Relaxed structures: Fm-3m Pd(110) on Imma MgB7(010)

9 cells of Pd(110) on 2 of MgB7(010), with [1-1-4] along [001]; the film is strained by +1.9% and −2.1% in the plane and +0.8% along its normal. The learned potential PET-MAD placed the film on the substrate, for up to three pairs of terminations. DFT then relaxed up to 6 Å on each side of the interface, with the rest of the substrate held and the rest of the film rigid, and the same atoms of each slab alone.

The interface (B224Mg32Pd81), relaxed in r2SCAN+rVV10:
337
Lattice="0 8.0925 0 -11.909 0 0 0 0 46.08" pbc="T T F"
Mg -7.411 1.989 6.679
Mg -1.456 1.989 6.679
Mg -5.974 5.217 7.151
Mg -0.02 5.217 7.151
B -5.965 7.854 7.593
B -0.011 7.854 7.593
B -8.909 4.261 7.663
B -2.955 4.261 7.663
B -11.88 3.065 7.906
B -5.925 3.065 7.906
B -8.952 0.984 8.051
B -2.997 0.984 8.051
B -7.411 0.346 8.448
B -1.456 0.346 8.448
B -10.451 0.353 8.444
B -4.497 0.353 8.444
B -11.883 1.389 8.351
B -5.928 1.389 8.351
B -8.94 2.672 8.354
B -2.985 2.672 8.354
B -10.388 3.699 8.449
B -4.434 3.699 8.449
B -7.455 3.698 8.479
B -1.501 3.698 8.479
B -9.858 5.392 8.641
B -3.904 5.392 8.641
B -7.998 5.39 8.652
B -2.043 5.39 8.652
B -10.96 6.776 8.666
B -6.895 6.773 8.672
B -5.006 6.776 8.666
B -0.94 6.773 8.672
B -10.977 1.325 9.936
B -6.882 1.327 9.948
B -5.022 1.325 9.936
B -0.928 1.327 9.948
B -9.859 2.719 9.949
B -3.904 2.719 9.949
B -7.999 2.719 9.967
B -2.045 2.719 9.967
B -10.394 4.409 10.111
B -7.463 4.406 10.127
B -4.439 4.409 10.111
B -1.508 4.406 10.127
B -10.438 7.732 10.112
B -7.427 7.734 10.118
B -4.483 7.732 10.112
B -1.473 7.734 10.118
B -8.93 5.47 10.163
B -2.976 5.47 10.163
B -5.954 6.676 10.178
B 0.001 6.676 10.178
B -11.907 4.97 10.797
B -5.953 4.97 10.797
B -8.931 7.168 10.802
B -2.977 7.168 10.802
B -11.908 0.204 11.014
B -5.953 0.204 11.014
B -8.932 3.841 11.015
B -2.978 3.841 11.015
Mg -8.932 1.097 11.88
Mg -2.977 1.097 11.88
Mg -5.955 2.95 11.88
Mg 0 2.95 11.88
Mg -10.42 6.069 11.88
Mg -7.443 6.069 11.88
Mg -4.466 6.069 11.88
Mg -1.489 6.069 11.88
B -5.955 0.198 12.751
B 0 0.198 12.751
B -8.932 3.848 12.751
B -2.977 3.848 12.751
B -5.955 4.98 13.008
B 0 4.98 13.008
B -8.932 7.159 13.008
B -2.977 7.159 13.008
B -8.932 5.473 13.623
B -2.977 5.473 13.623
B -5.955 6.666 13.623
B 0 6.666 13.623
B -10.403 4.408 13.669
B -7.461 4.408 13.669
B -4.448 4.408 13.669
B -1.506 4.408 13.669
B -10.438 7.731 13.669
B -7.426 7.731 13.669
B -4.483 7.731 13.669
B -1.471 7.731 13.669
B -10.982 1.322 13.818
B -6.881 1.322 13.818
B -5.027 1.322 13.818
B -0.927 1.322 13.818
B -9.859 2.724 13.818
B -8.005 2.724 13.818
B -3.904 2.724 13.818
B -2.05 2.724 13.818
B -9.859 5.368 15.15
B -8.005 5.368 15.15
B -3.904 5.368 15.15
B -2.05 5.368 15.15
B -10.982 6.771 15.15
B -6.881 6.771 15.15
B -5.027 6.771 15.15
B -0.927 6.771 15.15
B -10.438 0.361 15.298
B -7.426 0.361 15.298
B -4.483 0.361 15.298
B -1.471 0.361 15.298
B -5.955 1.427 15.345
B 0 1.427 15.345
B -8.932 2.619 15.345
B -2.977 2.619 15.345
B -10.403 3.685 15.298
B -7.461 3.685 15.298
B -4.448 3.685 15.298
B -1.506 3.685 15.298
B -8.932 0.934 15.96
B -2.977 0.934 15.96
B -5.955 3.113 15.96
B 0 3.113 15.96
B -8.932 4.244 16.217
B -2.977 4.244 16.217
B -5.955 7.894 16.217
B 0 7.894 16.217
Mg -10.42 2.023 17.088
Mg -7.443 2.023 17.088
Mg -4.466 2.023 17.088
Mg -1.489 2.023 17.088
Mg -5.955 5.143 17.088
Mg 0 5.143 17.088
Mg -8.932 6.996 17.088
Mg -2.977 6.996 17.088
B -8.932 4.244 17.959
B -2.977 4.244 17.959
B -5.955 7.894 17.959
B 0 7.894 17.959
B -8.932 0.934 18.216
B -2.977 0.934 18.216
B -5.955 3.113 18.216
B 0 3.113 18.216
B -5.955 1.427 18.831
B 0 1.427 18.831
B -8.932 2.619 18.831
B -2.977 2.619 18.831
B -10.438 0.361 18.877
B -7.426 0.361 18.877
B -4.484 0.361 18.877
B -1.471 0.361 18.877
B -10.403 3.685 18.877
B -7.461 3.685 18.877
B -4.448 3.685 18.877
B -1.506 3.685 18.877
B -9.859 5.368 19.026
B -8.005 5.368 19.026
B -3.904 5.368 19.026
B -2.05 5.368 19.026
B -10.982 6.771 19.026
B -6.881 6.771 19.026
B -5.027 6.771 19.026
B -0.927 6.771 19.026
B -10.982 1.322 20.358
B -6.881 1.322 20.358
B -5.027 1.322 20.358
B -0.927 1.322 20.358
B -9.859 2.724 20.358
B -8.005 2.724 20.358
B -3.904 2.724 20.358
B -2.05 2.724 20.358
B -10.403 4.408 20.506
B -7.461 4.408 20.506
B -4.448 4.408 20.506
B -1.506 4.408 20.506
B -10.438 7.731 20.506
B -7.426 7.731 20.506
B -4.483 7.731 20.506
B -1.471 7.731 20.506
B -8.932 5.473 20.553
B -2.977 5.473 20.553
B -5.955 6.666 20.553
B 0 6.666 20.553
B -5.955 4.98 21.168
B 0 4.98 21.168
B -8.932 7.159 21.168
B -2.977 7.159 21.168
B -5.955 0.198 21.425
B 0 0.198 21.425
B -8.932 3.848 21.425
B -2.977 3.848 21.425
Mg -8.932 1.097 22.296
Mg -2.977 1.097 22.296
Mg -5.955 2.95 22.296
Mg 0 2.95 22.296
Mg -10.42 6.069 22.296
Mg -7.443 6.069 22.296
Mg -4.466 6.069 22.296
Mg -1.489 6.069 22.296
B -11.898 0.216 23.186
B -5.968 0.223 23.17
B -8.933 3.819 23.196
B -2.981 3.819 23.152
B -11.902 4.967 23.405
B -5.963 4.981 23.407
B -8.932 7.157 23.422
B -2.979 7.164 23.397
B -4.457 4.393 24.045
B -8.933 5.455 24.041
B -2.991 5.46 23.987
B -11.906 6.66 24.025
B -5.957 6.688 24.001
B -10.397 4.402 24.105
B -7.471 4.403 24.084
B -1.499 4.402 24.058
B -10.427 7.724 24.092
B -7.438 7.743 24.092
B -4.488 7.749 24.059
B -1.466 7.728 24.071
B -5.038 1.33 24.24
B -3.932 2.716 24.209
B -2.059 2.702 24.235
B -10.967 1.321 24.278
B -6.891 1.339 24.273
B -0.926 1.315 24.274
B -9.853 2.711 24.314
B -8.002 2.72 24.297
B -8.002 5.389 25.546
B -3.931 5.362 25.483
B -2.061 5.371 25.482
B -10.966 6.737 25.542
B -0.956 6.739 25.512
B -6.907 6.781 25.509
B -5.028 6.784 25.499
B -9.867 5.381 25.584
B -1.461 0.329 25.729
B -10.433 0.358 25.734
B -7.408 0.386 25.749
B -4.485 0.371 25.717
B -2.983 2.618 25.747
B -7.472 3.708 25.738
B -4.458 3.676 25.694
B -1.554 3.692 25.656
B -11.907 1.352 25.837
B -5.964 1.419 25.806
B -10.396 3.704 25.76
B -8.923 2.707 25.884
B -11.87 3.042 26.237
B -2.926 0.963 26.329
B -5.994 3.091 26.332
B -8.947 0.873 26.421
B -3.002 4.262 26.543
B -11.896 7.806 26.529
B -5.952 7.89 26.596
B -8.929 4.303 26.669
Mg -6.091 5.364 27.201
Mg -3.009 6.84 27.172
Mg -4.459 2.045 27.541
Pd -1.422 3.118 27.723
Pd -7.953 7.616 27.901
Pd -10.769 6.733 27.967
Pd -8.91 2.277 28.111
Mg -11.431 1.418 28.339
Pd -2.472 0.8 28.624
Pd -6.445 3.287 28.585
Pd -3.743 4.434 28.587
Pd -1.167 5.494 28.632
Pd -5.241 7.803 28.603
Pd -8.682 4.988 28.762
Pd -11.089 3.868 29.49
Pd -9.689 0.286 29.868
Pd -5.934 5.601 29.865
Pd -7.117 1.111 29.957
Pd -3.167 6.658 29.973
Pd -0.453 7.605 29.954
Pd -4.471 2.074 30.052
Pd -1.816 3.046 30.167
Pd -9.102 2.721 30.945
Pd -10.363 6.027 31.046
Pd -11.655 1.715 31.238
Pd -7.815 6.905 31.16
Pd -6.514 3.429 31.299
Pd -3.856 4.396 31.335
Pd -1.101 5.298 31.344
Pd -5.161 7.888 31.335
Pd -2.444 0.752 31.367
Pd -9.732 0.297 32.589
Pd -11.053 3.904 32.598
Pd -8.466 4.776 32.597
Pd -7.167 1.189 32.652
Pd -4.484 2.099 32.717
Pd -1.804 3.011 32.745
Pd -5.831 5.682 32.67
Pd -3.13 6.603 32.702
Pd -0.419 7.51 32.666
Pd -2.479 0.75 34.059
Pd -11.742 1.65 34.059
Pd -9.095 2.549 34.059
Pd -6.449 3.448 34.059
Pd -3.802 4.347 34.059
Pd -1.156 5.246 34.059
Pd -10.418 6.146 34.059
Pd -7.772 7.045 34.059
Pd -5.125 7.944 34.059
Pd -9.758 0.302 35.414
Pd -7.111 1.202 35.414
Pd -4.465 2.101 35.414
Pd -1.818 3 35.414
Pd -11.081 3.899 35.414
Pd -8.434 4.798 35.414
Pd -5.788 5.697 35.414
Pd -3.142 6.596 35.414
Pd -0.495 7.496 35.414
Pd -2.484 0.753 36.797
Pd -11.747 1.652 36.797
Pd -9.1 2.551 36.797
Pd -6.454 3.45 36.797
Pd -3.807 4.349 36.797
Pd -1.161 5.249 36.797
Pd -10.424 6.148 36.797
Pd -7.777 7.047 36.797
Pd -5.131 7.946 36.797
Pd -9.763 0.303 38.211
Pd -7.117 1.202 38.211
Pd -4.47 2.102 38.211
Pd -1.824 3.001 38.211
Pd -11.086 3.9 38.211
Pd -8.44 4.799 38.211
Pd -5.793 5.698 38.211
Pd -3.147 6.597 38.211
Pd -0.5 7.497 38.211
Pd -2.486 0.752 39.494
Pd -11.748 1.652 39.494
Pd -9.101 2.551 39.494
Pd -6.455 3.45 39.494
Pd -3.809 4.349 39.494
Pd -1.162 5.248 39.494
Pd -10.425 6.147 39.494
Pd -7.778 7.047 39.494
Pd -5.132 7.946 39.494

The strained slab of Fm-3m Pd(110) alone (Pd81), relaxed in r2SCAN+rVV10:
81
Lattice="0 8.0925 0 -11.909 0 0 0 0 24" pbc="T T F"
Pd -2.495 0.73 6.559
Pd -11.758 1.629 6.559
Pd -9.112 2.529 6.559
Pd -6.465 3.428 6.559
Pd -3.819 4.327 6.559
Pd -1.172 5.226 6.559
Pd -10.435 6.125 6.559
Pd -7.788 7.024 6.559
Pd -5.142 7.924 6.559
Pd -9.774 0.281 7.829
Pd -7.127 1.18 7.829
Pd -4.481 2.079 7.829
Pd -1.835 2.978 7.829
Pd -11.097 3.877 7.829
Pd -8.451 4.777 7.829
Pd -5.804 5.676 7.829
Pd -3.158 6.575 7.829
Pd -0.511 7.474 7.829
Pd -2.497 0.73 9.252
Pd -11.76 1.629 9.252
Pd -9.113 2.529 9.252
Pd -6.467 3.428 9.252
Pd -3.82 4.327 9.252
Pd -1.174 5.226 9.252
Pd -10.436 6.125 9.252
Pd -7.79 7.024 9.252
Pd -5.144 7.924 9.252
Pd -9.776 0.281 10.616
Pd -7.129 1.18 10.616
Pd -4.483 2.079 10.616
Pd -1.836 2.978 10.616
Pd -11.099 3.877 10.616
Pd -8.452 4.776 10.616
Pd -5.806 5.676 10.616
Pd -3.159 6.575 10.616
Pd -0.513 7.474 10.616
Pd -2.498 0.73 12.006
Pd -11.761 1.629 12.006
Pd -9.114 2.529 12.006
Pd -6.468 3.428 12.006
Pd -3.821 4.327 12.006
Pd -1.175 5.226 12.006
Pd -10.438 6.125 12.006
Pd -7.791 7.024 12.006
Pd -5.145 7.923 12.006
Pd -9.777 0.282 13.361
Pd -7.13 1.181 13.361
Pd -4.484 2.08 13.361
Pd -1.837 2.979 13.361
Pd -11.1 3.879 13.361
Pd -8.454 4.778 13.361
Pd -5.807 5.677 13.361
Pd -3.161 6.576 13.361
Pd -0.514 7.475 13.361
Pd -2.503 0.733 14.743
Pd -11.766 1.632 14.743
Pd -9.12 2.531 14.743
Pd -6.473 3.43 14.743
Pd -3.827 4.329 14.743
Pd -1.18 5.228 14.743
Pd -10.443 6.128 14.743
Pd -7.796 7.027 14.743
Pd -5.15 7.926 14.743
Pd -9.782 0.283 16.158
Pd -7.136 1.182 16.158
Pd -4.489 2.081 16.158
Pd -1.843 2.981 16.158
Pd -11.106 3.88 16.158
Pd -8.459 4.779 16.158
Pd -5.813 5.678 16.158
Pd -3.166 6.577 16.158
Pd -0.52 7.476 16.158
Pd -2.505 0.732 17.441
Pd -11.767 1.631 17.441
Pd -9.121 2.53 17.441
Pd -6.474 3.43 17.441
Pd -3.828 4.329 17.441
Pd -1.181 5.228 17.441
Pd -10.444 6.127 17.441
Pd -7.798 7.026 17.441
Pd -5.151 7.926 17.441
